Relaxed structures: P63/mmc Ru(10-10) on I-42d CuGaSe2(101)

6 cells of Ru(10-10) on 2 of CuGaSe2(101), with [1-210] along [010]; the film is strained by +3.6% and −3.3% in the plane and +0.1% along its normal. The learned potential PET-MAD placed the film on the substrate, for up to three pairs of terminations. DFT then relaxed up to 6 Å on each side of the interface, with the rest of the substrate held and the rest of the film rigid, and the same atoms of each slab alone.

The interface (Cu20Ga20Ru60Se40), relaxed in r2SCAN+rVV10:
140
Lattice="5.5943 0 0 0 12.3769 0 0 0 50.4" pbc="T T F"
Se 3.815 1.667 7.675
Se 1.018 7.855 7.675
Cu 5.514 0.382 8.365
Cu 2.717 6.571 8.365
Cu 5.272 2.949 8.961
Cu 2.475 9.137 8.961
Se 4.3 5.226 9.258
Se 1.503 11.415 9.258
Ga 2.882 1.01 9.767
Ga 0.085 7.199 9.767
Se 1.42 2.841 10.512
Se 4.217 9.029 10.512
Ga 2.802 4.752 11.108
Ga 0.004 10.941 11.108
Se 4.192 0.419 11.747
Se 1.395 6.607 11.747
Cu 5.589 2.265 12.35
Cu 2.792 8.454 12.35
Se 4.217 4.126 12.974
Se 1.42 10.314 12.974
Cu 0 5.989 13.597
Cu 2.797 12.177 13.597
Se 1.399 1.654 14.202
Se 4.196 7.842 14.202
Ga 2.797 3.527 14.845
Ga 0 9.715 14.845
Se 1.377 5.39 15.469
Se 4.174 11.579 15.469
Ga 0 1.065 16.093
Ga 2.797 7.253 16.093
Se 4.196 2.938 16.736
Se 1.399 9.126 16.736
Cu 0 4.791 17.34
Cu 2.797 10.98 17.34
Se 1.42 0.466 17.964
Se 4.217 6.654 17.964
Cu 2.797 2.329 18.588
Cu 0 8.518 18.588
Se 1.399 4.183 19.192
Se 4.196 10.371 19.192
Ga 2.797 6.055 19.835
Ga 0 12.244 19.835
Se 4.174 1.73 20.459
Se 1.377 7.919 20.459
Ga 0 3.593 21.083
Ga 2.797 9.782 21.083
Se 4.196 5.466 21.726
Se 1.399 11.655 21.726
Cu 2.797 1.131 22.33
Cu 0 7.32 22.33
Se 1.42 2.994 22.954
Se 4.217 9.183 22.954
Cu 2.797 4.858 23.578
Cu 0 11.046 23.578
Se 4.196 0.523 24.182
Se 1.399 6.711 24.182
Ga 0 2.396 24.825
Ga 2.797 8.584 24.825
Se 4.174 4.259 25.449
Se 1.377 10.447 25.449
Ga 0 6.122 26.073
Ga 2.797 12.31 26.073
Se 1.43 1.825 26.715
Se 4.162 7.957 26.713
Cu 5.463 9.863 27.213
Cu 2.701 3.819 27.314
Se 4.248 11.774 27.919
Se 1.168 5.465 28.044
Cu 0.03 1.288 28.543
Cu 2.766 7.14 28.484
Se 1.43 9.128 28.894
Se 3.981 2.858 29.176
Ga 2.564 11.118 29.511
Se 1.153 0.407 30.572
Se 4.043 6.909 30.724
Ga 4.185 4.496 30.964
Ga 1.256 8.798 31.219
Se 4.261 10.318 31.205
Ga 3.243 1.694 31.254
Se 1.345 4.747 31.287
Ru 2.779 11.813 32.69
Ru 5.585 11.78 32.659
Ru 5.535 3.452 32.831
Ru 2.747 7.572 32.798
Ru 5.476 7.578 32.802
Ru 2.737 3.492 32.862
Ru 4.12 9.71 33.549
Ru 1.33 1.415 33.621
Ru 4.2 1.412 33.608
Ru 4.148 5.533 33.643
Ru 1.316 5.552 33.594
Ru 1.342 9.709 33.586
Ru 1.329 7.62 35.085
Ru 4.131 7.629 35.115
Ru 1.352 11.738 35.107
Ru 4.151 11.734 35.086
Ru 1.327 3.499 35.17
Ru 4.163 3.48 35.152
Ru 2.732 9.676 35.847
Ru 5.541 9.681 35.842
Ru 2.75 1.419 35.862
Ru 5.558 1.41 35.879
Ru 2.754 5.558 35.866
Ru 5.514 5.566 35.878
Ru 2.741 11.738 37.436
Ru 5.55 11.732 37.441
Ru 2.746 3.491 37.452
Ru 5.541 3.49 37.463
Ru 2.738 7.617 37.452
Ru 5.54 7.623 37.451
Ru 1.345 1.427 38.209
Ru 4.143 1.427 38.209
Ru 1.345 5.553 38.209
Ru 4.143 5.553 38.209
Ru 1.345 9.678 38.209
Ru 4.143 9.678 38.209
Ru 1.346 3.489 39.799
Ru 4.143 3.489 39.799
Ru 1.346 7.614 39.799
Ru 4.143 7.614 39.799
Ru 1.346 11.74 39.799
Ru 4.143 11.74 39.799
Ru 2.744 1.425 40.556
Ru 5.541 1.425 40.556
Ru 2.744 5.551 40.556
Ru 5.541 5.551 40.556
Ru 2.744 9.677 40.556
Ru 5.541 9.677 40.556
Ru 2.748 3.487 42.1
Ru 5.546 3.487 42.1
Ru 2.748 7.612 42.1
Ru 5.546 7.612 42.1
Ru 2.748 11.738 42.1
Ru 5.546 11.738 42.1
Ru 1.348 1.423 42.76
Ru 4.145 1.423 42.76
Ru 1.348 5.549 42.76
Ru 4.145 5.549 42.76
Ru 1.348 9.675 42.76
Ru 4.145 9.675 42.76

The strained slab of P63/mmc Ru(10-10) alone (Ru60), relaxed in r2SCAN+rVV10:
60
Lattice="5.5943 0 0 0 12.3769 0 0 0 23.04" pbc="T T F"
Ru 2.764 3.465 6.548
Ru 5.561 3.465 6.548
Ru 2.764 7.59 6.548
Ru 5.561 7.59 6.548
Ru 2.764 11.716 6.548
Ru 5.561 11.716 6.548
Ru 1.366 1.402 7.255
Ru 4.163 1.402 7.255
Ru 1.366 5.527 7.255
Ru 4.163 5.527 7.255
Ru 1.366 9.653 7.255
Ru 4.163 9.653 7.255
Ru 1.366 3.465 8.79
Ru 4.163 3.465 8.79
Ru 1.366 7.59 8.79
Ru 4.163 7.59 8.79
Ru 1.366 11.716 8.79
Ru 4.163 11.716 8.79
Ru 2.764 1.402 9.553
Ru 5.561 1.402 9.553
Ru 2.764 5.527 9.553
Ru 5.561 5.527 9.553
Ru 2.764 9.653 9.553
Ru 5.561 9.653 9.553
Ru 2.765 3.465 11.139
Ru 5.562 3.465 11.139
Ru 2.765 7.59 11.139
Ru 5.562 7.59 11.139
Ru 2.765 11.716 11.139
Ru 5.562 11.716 11.139
Ru 1.366 1.402 11.892
Ru 4.163 1.402 11.892
Ru 1.366 5.527 11.892
Ru 4.163 5.527 11.892
Ru 1.366 9.653 11.892
Ru 4.163 9.653 11.892
Ru 1.366 3.464 13.481
Ru 4.163 3.464 13.481
Ru 1.366 7.589 13.481
Ru 4.163 7.589 13.481
Ru 1.366 11.715 13.481
Ru 4.163 11.715 13.481
Ru 2.764 1.4 14.239
Ru 5.562 1.4 14.239
Ru 2.764 5.526 14.239
Ru 5.562 5.526 14.239
Ru 2.764 9.652 14.239
Ru 5.562 9.652 14.239
Ru 2.769 3.462 15.783
Ru 5.566 3.462 15.783
Ru 2.769 7.587 15.783
Ru 5.566 7.587 15.783
Ru 2.769 11.713 15.783
Ru 5.566 11.713 15.783
Ru 1.368 1.398 16.443
Ru 4.165 1.398 16.443
Ru 1.368 5.524 16.443
Ru 4.165 5.524 16.443
Ru 1.368 9.649 16.443
Ru 4.165 9.649 16.443

The interface (Cu20Ga20Ru60Se40), relaxed in r2SCAN+rVV10:
140
Lattice="5.5943 0 0 0 12.3769 0 0 0 50.4" pbc="T T F"
Se 4.212 5.305 7.628
Se 1.415 11.493 7.628
Se 1.314 2.914 8.639
Se 4.111 9.103 8.639
Ga 2.404 0.838 8.816
Ga 5.201 7.027 8.816
Ga 2.785 4.657 9.412
Ga 5.582 10.845 9.412
Se 4.281 0.423 10.191
Se 1.484 6.612 10.191
Cu 0.112 2.336 10.632
Cu 2.91 8.524 10.632
Se 4.198 4.105 11.329
Se 1.401 10.294 11.329
Cu 5.562 5.978 11.945
Cu 2.765 12.167 11.945
Se 1.393 1.666 12.563
Se 4.191 7.855 12.563
Ga 2.797 3.527 13.204
Ga 0 9.715 13.204
Se 1.377 5.39 13.828
Se 4.174 11.579 13.828
Ga 0 1.065 14.452
Ga 2.797 7.253 14.452
Se 4.196 2.938 15.095
Se 1.399 9.126 15.095
Cu 0 4.791 15.699
Cu 2.797 10.98 15.699
Se 1.42 0.466 16.323
Se 4.217 6.654 16.323
Cu 2.797 2.329 16.947
Cu 0 8.518 16.947
Se 1.399 4.183 17.551
Se 4.196 10.371 17.551
Ga 2.797 6.055 18.194
Ga 0 12.244 18.194
Se 4.174 1.73 18.818
Se 1.377 7.919 18.818
Ga 0 3.593 19.442
Ga 2.797 9.782 19.442
Se 4.196 5.466 20.085
Se 1.399 11.655 20.085
Cu 2.797 1.131 20.689
Cu 0 7.32 20.689
Se 1.42 2.994 21.313
Se 4.217 9.183 21.313
Cu 2.797 4.858 21.937
Cu 0 11.046 21.937
Se 4.196 0.523 22.542
Se 1.399 6.711 22.542
Ga 0 2.396 23.185
Ga 2.797 8.584 23.185
Se 4.174 4.259 23.808
Se 1.377 10.447 23.808
Ga 0 6.122 24.432
Ga 2.797 12.31 24.432
Se 1.399 1.806 25.075
Se 4.196 7.995 25.075
Cu 2.797 3.66 25.68
Cu 0 9.848 25.68
Se 1.42 5.523 26.303
Se 4.217 11.711 26.303
Cu 0.009 1.177 26.935
Cu 2.734 7.409 26.873
Se 4.211 3.038 27.488
Se 1.443 9.306 27.507
Ga 5.586 4.923 28.123
Ga 2.819 11.187 28.269
Se 4.163 6.79 28.677
Se 1.304 0.596 28.893
Ga 5.509 8.726 29.261
Ga 2.748 2.524 29.372
Se 1.542 4.538 29.931
Se 4.127 10.461 30.296
Cu 3.551 5.912 30.834
Se 4.02 1.461 31.129
Cu 1.077 0.321 31.305
Se 1.013 7.951 31.327
Cu 3.421 8.434 31.331
Cu 5.378 4.408 31.496
Ru 5.172 6.617 32.845
Ru 2.442 10.73 32.844
Ru 2.459 2.477 32.872
Ru 5.253 10.811 32.86
Ru 5.269 2.42 32.992
Ru 2.452 6.629 32.953
Ru 3.857 4.541 33.624
Ru 1.112 0.395 33.733
Ru 3.795 0.376 33.679
Ru 1.097 4.534 33.702
Ru 0.996 8.706 33.682
Ru 3.857 8.726 33.754
Ru 1.094 2.497 35.23
Ru 3.828 2.496 35.195
Ru 1.022 6.621 35.219
Ru 3.852 6.601 35.186
Ru 1.047 10.739 35.19
Ru 3.853 10.744 35.234
Ru 5.244 0.442 35.949
Ru 5.253 4.546 35.949
Ru 2.467 0.429 35.984
Ru 2.446 4.562 35.968
Ru 2.441 8.672 35.956
Ru 5.239 8.672 35.979
Ru 5.246 2.488 37.543
Ru 2.454 10.737 37.549
Ru 5.249 10.747 37.54
Ru 2.461 2.49 37.565
Ru 2.449 6.621 37.55
Ru 5.245 6.612 37.557
Ru 1.054 0.428 38.309
Ru 3.851 0.428 38.309
Ru 1.054 4.554 38.309
Ru 3.851 4.554 38.309
Ru 1.054 8.679 38.309
Ru 3.851 8.679 38.309
Ru 1.054 2.49 39.899
Ru 3.851 2.49 39.899
Ru 1.054 6.616 39.899
Ru 3.851 6.616 39.899
Ru 1.054 10.741 39.899
Ru 3.851 10.741 39.899
Ru 2.452 0.427 40.656
Ru 5.25 0.427 40.656
Ru 2.452 4.552 40.656
Ru 5.25 4.552 40.656
Ru 2.452 8.678 40.656
Ru 5.25 8.678 40.656
Ru 2.457 2.488 42.2
Ru 5.254 2.488 42.2
Ru 2.457 6.614 42.2
Ru 5.254 6.614 42.2
Ru 2.457 10.739 42.2
Ru 5.254 10.739 42.2
Ru 1.056 0.424 42.86
Ru 3.853 0.424 42.86
Ru 1.056 4.55 42.86
Ru 3.853 4.55 42.86
Ru 1.056 8.676 42.86
Ru 3.853 8.676 42.86
